Relaxed surfaces of TiHfMg2N4 (C2/c)

Miller indices refer to the conventional cell with roughly a = 10.7 Å, b = 6.2 Å, c = 5.4 Å, beta = 109.5°. A slab's termination, or an adsorbate's site, needn't be the most stable one. Unless it was free, the lattice is the bulk crystal's, which may come from another functional.

A (20-1) slab (4 Hf, 8 Mg, 16 N and 4 Ti atoms), relaxed in r2SCAN+rVV10:
32
Lattice="6.191 0 0 -3.0955 6.1787 0 0 0 21.7146" pbc="T T F"
N 2.374 0.876 7.53
N 5.364 0.875 7.549
Hf 0.783 2.29 7.615
N -0.818 3.791 7.586
Mg -2.325 5.411 7.57
Mg 0.77 5.478 7.577
Ti 3.881 2.191 7.746
N 2.34 3.827 7.7
N 0.798 2.373 9.694
N 3.846 2.352 9.683
Hf -0.797 3.91 9.722
Ti 2.331 3.973 9.662
Mg 2.3 0.796 9.801
Mg 5.439 0.753 9.79
N -2.369 5.349 9.83
N 0.816 5.344 9.8
Mg 0.796 2.291 11.914
Mg 3.847 2.334 11.925
N -0.816 3.921 11.914
N 2.369 3.916 11.884
N 2.297 0.714 12.021
N 5.44 0.735 12.031
Hf 0.797 5.356 11.992
Ti -2.331 5.292 12.052
Ti 5.405 0.896 13.969
N -2.34 5.438 14.014
Hf 2.313 0.797 14.099
Mg -0.77 3.788 14.137
Mg 2.325 3.855 14.145
N 0.818 5.475 14.128
N 0.722 2.211 14.185
N 3.923 2.212 14.166

A (20-1) slab with CO added as an adsorbate (1 C, 4 Hf, 8 Mg, 16 N, 1 O and 4 Ti atoms), relaxed in r2SCAN+rVV10 with the first 16 atoms held:
34
Lattice="6.191 0 0 -3.0955 6.1787 0 0 0 21.7146" pbc="T T F"
N 2.374 0.876 6.28
N 5.364 0.875 6.299
N -0.818 3.791 6.336
Mg -2.325 5.411 6.32
Mg 0.77 5.478 6.327
Hf 0.783 2.29 6.365
Ti 3.881 2.191 6.496
N 2.34 3.827 6.45
N 0.798 2.373 8.444
N 3.846 2.352 8.433
Ti 2.331 3.973 8.412
Mg 5.439 0.753 8.54
Hf -0.797 3.91 8.472
Mg 2.3 0.796 8.551
N -2.369 5.349 8.58
N 0.816 5.344 8.55
N 2.352 3.913 10.647
Mg 0.79 2.296 10.667
Mg 3.842 2.333 10.676
N -0.786 3.912 10.66
Hf 0.806 5.35 10.693
N 2.275 0.712 10.812
N 5.468 0.709 10.785
Ti -2.327 5.407 10.81
Ti 5.259 0.803 12.819
Mg -0.837 3.799 12.822
N -2.289 5.395 12.753
N 3.936 2.181 12.882
Mg 2.407 3.867 12.881
N 0.844 5.49 12.917
Hf 2.388 0.696 12.988
N 0.779 2.414 12.976
C 0.505 1.685 14.088
O 1.482 1.351 14.855

A (20-1) slab with CO added as an adsorbate (1 C, 4 Hf, 8 Mg, 16 N, 1 O and 4 Ti atoms), relaxed in r2SCAN+rVV10 with the first 16 atoms held:
34
Lattice="6.191 0 0 -3.0955 6.1787 0 0 0 21.7146" pbc="T T F"
N 2.374 0.876 6.28
N 5.364 0.875 6.299
N -0.818 3.791 6.336
Mg -2.325 5.411 6.32
Mg 0.77 5.478 6.327
Hf 0.783 2.29 6.365
Ti 3.881 2.191 6.496
N 2.34 3.827 6.45
N 0.798 2.373 8.444
N 3.846 2.352 8.433
Ti 2.331 3.973 8.412
Mg 5.439 0.753 8.54
Hf -0.797 3.91 8.472
Mg 2.3 0.796 8.551
N -2.369 5.349 8.58
N 0.816 5.344 8.55
Mg 0.778 2.308 10.648
Mg 3.862 2.337 10.667
N -0.8 3.916 10.655
N 2.358 3.926 10.654
Hf 0.813 5.371 10.71
N 2.309 0.734 10.773
N 5.445 0.706 10.766
Ti -2.371 5.318 10.812
N -2.273 5.435 12.741
Hf 2.241 0.836 12.822
Ti 5.414 0.997 12.805
N 0.728 2.231 12.919
N 3.916 2.221 12.91
Mg -0.791 3.794 12.876
N 0.738 5.384 12.928
Mg 2.42 3.752 13.046
C 1.531 5.636 14.04
O 1.814 4.725 14.845

A (20-1) slab with CO added as an adsorbate (1 C, 4 Hf, 8 Mg, 16 N, 1 O and 4 Ti atoms), relaxed in r2SCAN+rVV10 with the first 16 atoms held:
34
Lattice="6.191 0 0 -3.0955 6.1787 0 0 0 21.7146" pbc="T T F"
N 2.374 0.876 6.28
N 5.364 0.875 6.299
N -0.818 3.791 6.336
Mg -2.325 5.411 6.32
Mg 0.77 5.478 6.327
Hf 0.783 2.29 6.365
Ti 3.881 2.191 6.496
N 2.34 3.827 6.45
N 0.798 2.373 8.444
N 3.846 2.352 8.433
Ti 2.331 3.973 8.412
Mg 5.439 0.753 8.54
Hf -0.797 3.91 8.472
Mg 2.3 0.796 8.551
N -2.369 5.349 8.58
N 0.816 5.344 8.55
N 2.381 3.934 10.594
Mg 0.852 2.309 10.66
Mg 3.834 2.335 10.7
N -0.818 3.926 10.68
Hf 0.752 5.388 10.705
N 2.331 0.72 10.782
N 5.461 0.737 10.792
Ti -2.376 5.288 10.796
Ti 5.543 0.928 12.709
N 0.767 5.325 12.806
N -2.42 5.493 12.784
N 0.727 2.21 12.915
N 3.913 2.198 12.945
Mg -0.864 3.742 12.876
Hf 2.336 0.819 12.966
Mg 2.338 3.853 13.187
C 0.595 5.482 14.162
O 1.309 4.759 14.91

A (20-1) slab with CO added as an adsorbate (1 C, 4 Hf, 8 Mg, 16 N, 1 O and 4 Ti atoms), relaxed in r2SCAN+rVV10 with the first 16 atoms held:
34
Lattice="6.191 0 0 -3.0955 6.1787 0 0 0 21.7146" pbc="T T F"
N 2.374 0.876 6.28
N 5.364 0.875 6.299
N -0.818 3.791 6.336
Mg -2.325 5.411 6.32
Mg 0.77 5.478 6.327
Hf 0.783 2.29 6.365
Ti 3.881 2.191 6.496
N 2.34 3.827 6.45
N 0.798 2.373 8.444
N 3.846 2.352 8.433
Ti 2.331 3.973 8.412
Mg 5.439 0.753 8.54
Hf -0.797 3.91 8.472
Mg 2.3 0.796 8.551
N -2.369 5.349 8.58
N 0.816 5.344 8.55
N 2.366 3.92 10.631
Mg 0.81 2.295 10.66
Mg 3.835 2.336 10.673
N -0.819 3.926 10.67
Hf 0.782 5.372 10.74
N 2.295 0.702 10.752
N 5.439 0.744 10.785
Ti -2.317 5.312 10.795
Ti 5.424 0.889 12.707
N -2.355 5.451 12.767
Hf 2.312 0.811 12.901
N 0.719 2.213 12.932
N 3.919 2.218 12.926
Mg -0.774 3.787 12.877
Mg 2.329 3.862 12.88
N 0.828 5.463 12.883
C 2.833 0.395 15.257
O 3.296 0.132 16.254

A (20-1) slab with CO added as an adsorbate (1 C, 4 Hf, 8 Mg, 16 N, 1 O and 4 Ti atoms), relaxed in r2SCAN+rVV10 with the first 16 atoms held:
34
Lattice="6.191 0 0 -3.0955 6.1787 0 0 0 21.7146" pbc="T T F"
N 2.374 0.876 6.28
N 5.364 0.875 6.299
N -0.818 3.791 6.336
Mg -2.325 5.411 6.32
Mg 0.77 5.478 6.327
Hf 0.783 2.29 6.365
Ti 3.881 2.191 6.496
N 2.34 3.827 6.45
N 0.798 2.373 8.444
N 3.846 2.352 8.433
Ti 2.331 3.973 8.412
Mg 5.439 0.753 8.54
Hf -0.797 3.91 8.472
Mg 2.3 0.796 8.551
N -2.369 5.349 8.58
N 0.816 5.344 8.55
N 2.367 3.926 10.634
Mg 0.814 2.295 10.676
Mg 3.817 2.34 10.695
N -0.812 3.933 10.671
Hf 0.807 5.352 10.709
N 2.266 0.708 10.771
N 5.434 0.737 10.782
Ti -2.294 5.315 10.795
Ti 5.305 0.835 12.699
N -2.291 5.429 12.793
Hf 2.35 0.711 12.949
N 3.964 2.195 12.881
N 0.681 2.305 12.901
Mg -0.806 3.81 12.911
N 0.878 5.541 12.86
Mg 2.394 4 13.093
C 1.293 2.249 14.149
O 1.353 3.299 14.847

A (20-1) slab (4 Hf, 8 Mg, 16 N and 4 Ti atoms), relaxed in HSE06+D4 with the first 16 atoms held:
32
Lattice="6.191 0 0 -3.0955 6.1787 0 0 0 21.7146" pbc="T T F"
N 2.374 0.876 6.28
N 5.364 0.875 6.299
N -0.818 3.791 6.336
Mg -2.325 5.411 6.32
Mg 0.77 5.478 6.327
Hf 0.783 2.29 6.365
Ti 3.881 2.191 6.496
N 2.34 3.827 6.45
N 0.798 2.373 8.444
N 3.846 2.352 8.433
Ti 2.331 3.973 8.412
Mg 5.439 0.753 8.54
Hf -0.797 3.91 8.472
Mg 2.3 0.796 8.551
N -2.369 5.349 8.58
N 0.816 5.344 8.55
Mg 0.797 2.288 10.64
N -0.822 3.933 10.649
N 2.373 3.925 10.605
N 2.289 0.706 10.748
Mg 3.842 2.337 10.65
Hf 0.796 5.358 10.722
N 5.442 0.732 10.762
Ti -2.329 5.3 10.779
Ti 5.402 0.902 12.677
N -2.344 5.445 12.721
Hf 2.312 0.798 12.82
Mg -0.772 3.783 12.84
Mg 2.327 3.859 12.845
N 0.711 2.203 12.898
N 3.925 2.207 12.875
N 0.824 5.487 12.851

A (20-1) slab with CO added as an adsorbate (1 C, 4 Hf, 8 Mg, 16 N, 1 O and 4 Ti atoms), relaxed in HSE06+D4 with the first 16 atoms held:
34
Lattice="6.191 0 0 -3.0955 6.1787 0 0 0 21.7146" pbc="T T F"
N 2.374 0.876 6.28
N 5.364 0.875 6.299
N -0.818 3.791 6.336
Mg -2.325 5.411 6.32
Mg 0.77 5.478 6.327
Hf 0.783 2.29 6.365
Ti 3.881 2.191 6.496
N 2.34 3.827 6.45
N 0.798 2.373 8.444
N 3.846 2.352 8.433
Ti 2.331 3.973 8.412
Mg 5.439 0.753 8.54
Hf -0.797 3.91 8.472
Mg 2.3 0.796 8.551
N -2.369 5.349 8.58
N 0.816 5.344 8.55
Mg 0.788 2.296 10.642
Mg 3.835 2.339 10.65
N -0.788 3.92 10.643
N 2.353 3.917 10.616
Hf 0.809 5.35 10.676
N 2.265 0.704 10.789
N 5.473 0.704 10.767
Ti -2.322 5.424 10.786
N -2.285 5.396 12.71
Ti 5.253 0.816 12.777
N 3.937 2.177 12.842
Mg -0.85 3.795 12.775
Mg 2.407 3.873 12.835
N 0.772 2.413 12.942
N 0.857 5.512 12.887
Hf 2.386 0.699 12.959
C 0.493 1.684 14.043
O 1.456 1.353 14.816
